Relaxed structures: Fm-3m Rh(111) on R-3m CsICl2(01-12)

16 cells of Rh(111) on 3 of CsICl2(01-12), with [10-1] along [01-1-1]; the film is strained by +1.4% and +0.6% in the plane and −0.4% along its normal. The learned potential PET-MAD placed the film on the substrate, for up to three pairs of terminations. DFT then relaxed up to 6 Å on each side of the interface, with the rest of the substrate held and the rest of the film rigid, and the same atoms of each slab alone.

The interface (Cl30Cs15I15Rh96), relaxed in r2SCAN+rVV10:
156
Lattice="5.4435 0 0 0 18.7087 0 0 0 46.08" pbc="T T F"
Cl 1.218 3.114 6.616
Cl 1.218 9.35 6.616
Cl 1.218 15.586 6.616
I 4.774 3.12 8.282
I 4.774 9.356 8.282
I 4.774 15.592 8.282
Cs 2.05 0.005 8.449
Cs 2.05 6.242 8.449
Cs 2.05 12.478 8.449
Cl 2.854 3.122 10.032
Cl 2.854 9.359 10.032
Cl 2.854 15.595 10.032
Cl 4.806 0.005 10.744
Cl 4.806 6.242 10.744
Cl 4.806 12.478 10.744
I 2.892 0 12.445
Cs 0.171 3.118 12.445
I 2.892 6.236 12.445
Cs 0.171 9.354 12.445
I 2.892 12.473 12.445
Cs 0.171 15.591 12.445
Cl 0.978 0 14.133
Cl 0.978 6.236 14.133
Cl 0.978 12.473 14.133
Cl 2.935 3.118 14.808
Cl 2.935 9.354 14.808
Cl 2.935 15.591 14.808
Cs 3.743 0 16.496
I 1.021 3.118 16.496
Cs 3.743 6.236 16.496
I 1.021 9.354 16.496
Cs 3.743 12.473 16.496
I 1.021 15.591 16.496
Cl 4.551 3.118 18.184
Cl 4.551 9.354 18.184
Cl 4.551 15.591 18.184
Cl 1.063 0 18.859
Cl 1.063 6.236 18.859
Cl 1.063 12.473 18.859
I 4.593 0 20.547
Cs 1.871 3.118 20.547
I 4.593 6.236 20.547
Cs 1.871 9.354 20.547
I 4.593 12.473 20.547
Cs 1.871 15.591 20.547
Cl 2.567 18.703 22.147
Cl 2.68 6.272 22.247
Cl 2.716 12.432 22.27
Cl 4.591 9.338 23.075
Cl 5.065 3.135 23.163
Cl 5.057 15.517 23.165
Cs 5.143 18.679 24.167
Cs 0.041 6.177 24.324
Cs 0.17 12.497 24.345
I 2.691 9.327 24.79
Cl 0.534 9.368 26.335
I 2.237 1.138 26.532
I 0.753 15.787 26.557
Cl 3.259 12.703 26.75
Cl 4.805 4.095 26.866
Rh 0.742 0.218 28.675
Rh 3.486 0.193 28.683
Rh 4.825 2.536 28.736
Rh 2.099 2.576 28.731
Rh 0.761 4.929 28.696
Rh 3.43 4.927 28.695
Rh 2.108 7.226 28.736
Rh 4.809 7.246 28.74
Rh 0.746 9.539 28.658
Rh 3.451 9.533 28.728
Rh 2.09 11.874 28.699
Rh 4.807 11.886 28.7
Rh 0.725 14.208 28.719
Rh 3.461 14.216 28.705
Rh 2.13 16.577 28.701
Rh 4.796 16.59 28.689
Rh 4.829 0.994 30.807
Rh 2.096 5.646 30.805
Rh 0.736 8.011 30.847
Rh 2.088 10.348 30.83
Rh 4.827 10.348 30.831
Rh 0.727 12.668 30.816
Rh 2.102 15.021 30.843
Rh 4.808 15.019 30.837
Rh 0.735 17.371 30.838
Rh 3.465 17.361 30.814
Rh 2.104 0.983 30.858
Rh 0.738 3.326 30.86
Rh 3.46 3.326 30.863
Rh 4.822 5.672 30.862
Rh 3.456 8.012 30.866
Rh 3.453 12.673 30.871
Rh 0.736 1.764 33.003
Rh 3.464 1.759 33.004
Rh 2.098 4.108 32.992
Rh 4.817 4.113 33.019
Rh 0.733 6.44 33.015
Rh 3.461 6.446 33.008
Rh 2.095 8.771 33.01
Rh 4.819 8.78 33.003
Rh 0.736 11.106 33.001
Rh 3.457 11.117 33.016
Rh 2.09 13.454 32.996
Rh 4.819 13.456 33.001
Rh 0.736 15.796 33.007
Rh 3.459 15.79 32.995
Rh 2.093 18.129 33.008
Rh 4.825 18.129 33.013
Rh 0.736 0.201 35.194
Rh 3.458 0.201 35.194
Rh 2.097 2.54 35.194
Rh 4.819 2.54 35.194
Rh 0.736 4.878 35.194
Rh 3.458 4.878 35.194
Rh 2.097 7.217 35.194
Rh 4.819 7.217 35.194
Rh 0.736 9.556 35.194
Rh 3.458 9.556 35.194
Rh 2.097 11.894 35.194
Rh 4.819 11.894 35.194
Rh 0.736 14.233 35.194
Rh 3.458 14.233 35.194
Rh 2.097 16.571 35.194
Rh 4.819 16.571 35.194
Rh 2.095 0.972 37.349
Rh 4.816 0.972 37.349
Rh 0.734 3.31 37.349
Rh 3.456 3.31 37.349
Rh 2.095 5.649 37.349
Rh 4.816 5.649 37.349
Rh 0.734 7.988 37.349
Rh 3.456 7.988 37.349
Rh 2.095 10.326 37.349
Rh 4.816 10.326 37.349
Rh 0.734 12.665 37.349
Rh 3.456 12.665 37.349
Rh 2.095 15.003 37.349
Rh 4.816 15.003 37.349
Rh 0.734 17.342 37.349
Rh 3.456 17.342 37.349
Rh 0.737 1.748 39.472
Rh 3.459 1.748 39.472
Rh 2.098 4.086 39.472
Rh 4.819 4.086 39.472
Rh 0.737 6.425 39.472
Rh 3.459 6.425 39.472
Rh 2.098 8.764 39.472
Rh 4.819 8.764 39.472
Rh 0.737 11.102 39.472
Rh 3.459 11.102 39.472
Rh 2.098 13.441 39.472
Rh 4.819 13.441 39.472
Rh 0.737 15.779 39.472
Rh 3.459 15.779 39.472
Rh 2.098 18.118 39.472
Rh 4.819 18.118 39.472

The strained slab of Fm-3m Rh(111) alone (Rh96), relaxed in r2SCAN+rVV10:
96
Lattice="5.4435 0 0 0 18.7087 0 0 0 24" pbc="T T F"
Rh 0.73 0.203 6.627
Rh 3.451 0.204 6.627
Rh 2.092 2.543 6.628
Rh 4.813 2.542 6.628
Rh 0.732 4.881 6.628
Rh 3.452 4.881 6.627
Rh 2.091 7.219 6.628
Rh 4.811 7.219 6.628
Rh 0.732 9.557 6.628
Rh 3.453 9.559 6.628
Rh 2.091 11.896 6.627
Rh 4.813 11.897 6.627
Rh 0.73 14.235 6.628
Rh 3.452 14.237 6.627
Rh 2.092 16.574 6.627
Rh 4.812 16.573 6.628
Rh 2.088 0.979 8.749
Rh 4.81 0.979 8.749
Rh 0.728 3.318 8.749
Rh 3.45 3.317 8.749
Rh 2.089 5.656 8.749
Rh 4.812 5.656 8.749
Rh 0.729 7.995 8.749
Rh 3.449 7.996 8.748
Rh 4.81 10.333 8.748
Rh 0.727 12.672 8.749
Rh 3.449 12.672 8.749
Rh 2.089 15.011 8.749
Rh 0.728 17.349 8.749
Rh 3.45 17.349 8.75
Rh 2.089 10.334 8.75
Rh 4.811 15.011 8.75
Rh 0.727 1.755 10.903
Rh 3.45 1.756 10.903
Rh 2.089 4.094 10.903
Rh 4.811 4.094 10.903
Rh 0.729 6.433 10.903
Rh 3.45 6.433 10.902
Rh 2.09 8.771 10.903
Rh 4.811 8.771 10.903
Rh 0.728 11.11 10.903
Rh 3.451 11.11 10.903
Rh 2.089 13.448 10.903
Rh 4.811 13.448 10.903
Rh 0.729 15.787 10.903
Rh 3.45 15.786 10.903
Rh 2.09 18.125 10.904
Rh 4.811 18.125 10.903
Rh 0.73 0.194 13.096
Rh 3.452 0.194 13.096
Rh 2.091 2.533 13.096
Rh 4.812 2.533 13.096
Rh 0.73 4.871 13.096
Rh 3.452 4.871 13.096
Rh 2.091 7.21 13.096
Rh 4.812 7.21 13.096
Rh 0.73 9.549 13.096
Rh 3.452 9.549 13.096
Rh 2.091 11.887 13.096
Rh 4.812 11.887 13.096
Rh 0.73 14.226 13.096
Rh 3.452 14.226 13.096
Rh 2.091 16.564 13.096
Rh 4.812 16.564 13.096
Rh 2.088 0.965 15.251
Rh 4.81 0.965 15.251
Rh 0.728 3.303 15.251
Rh 3.449 3.303 15.251
Rh 2.088 5.642 15.251
Rh 4.81 5.642 15.251
Rh 0.728 7.981 15.251
Rh 3.449 7.981 15.251
Rh 2.088 10.319 15.251
Rh 4.81 10.319 15.251
Rh 0.728 12.658 15.251
Rh 3.449 12.658 15.251
Rh 2.088 14.996 15.251
Rh 4.81 14.996 15.251
Rh 0.728 17.335 15.251
Rh 3.449 17.335 15.251
Rh 0.731 1.741 17.373
Rh 3.452 1.741 17.373
Rh 2.091 4.079 17.373
Rh 4.813 4.079 17.373
Rh 0.731 6.418 17.373
Rh 3.452 6.418 17.373
Rh 2.091 8.757 17.373
Rh 4.813 8.757 17.373
Rh 0.731 11.095 17.373
Rh 3.452 11.095 17.373
Rh 2.091 13.434 17.373
Rh 4.813 13.434 17.373
Rh 0.731 15.772 17.373
Rh 3.452 15.772 17.373
Rh 2.091 18.111 17.373
Rh 4.813 18.111 17.373
